Relaxed crystal structures

Tb2MgPd2 (P4/mbm), relaxed in r2SCAN:
{"group": "P4/mbm", "cell": {"a": 7.661, "c": 3.783}, "sites": [["Tb", "4g", 0.1693, 0.6693, 0], ["Mg", "2b", 0, 0, 0.5], ["Pd", "4h", 0.3685, 0.8685, 0.5]]}
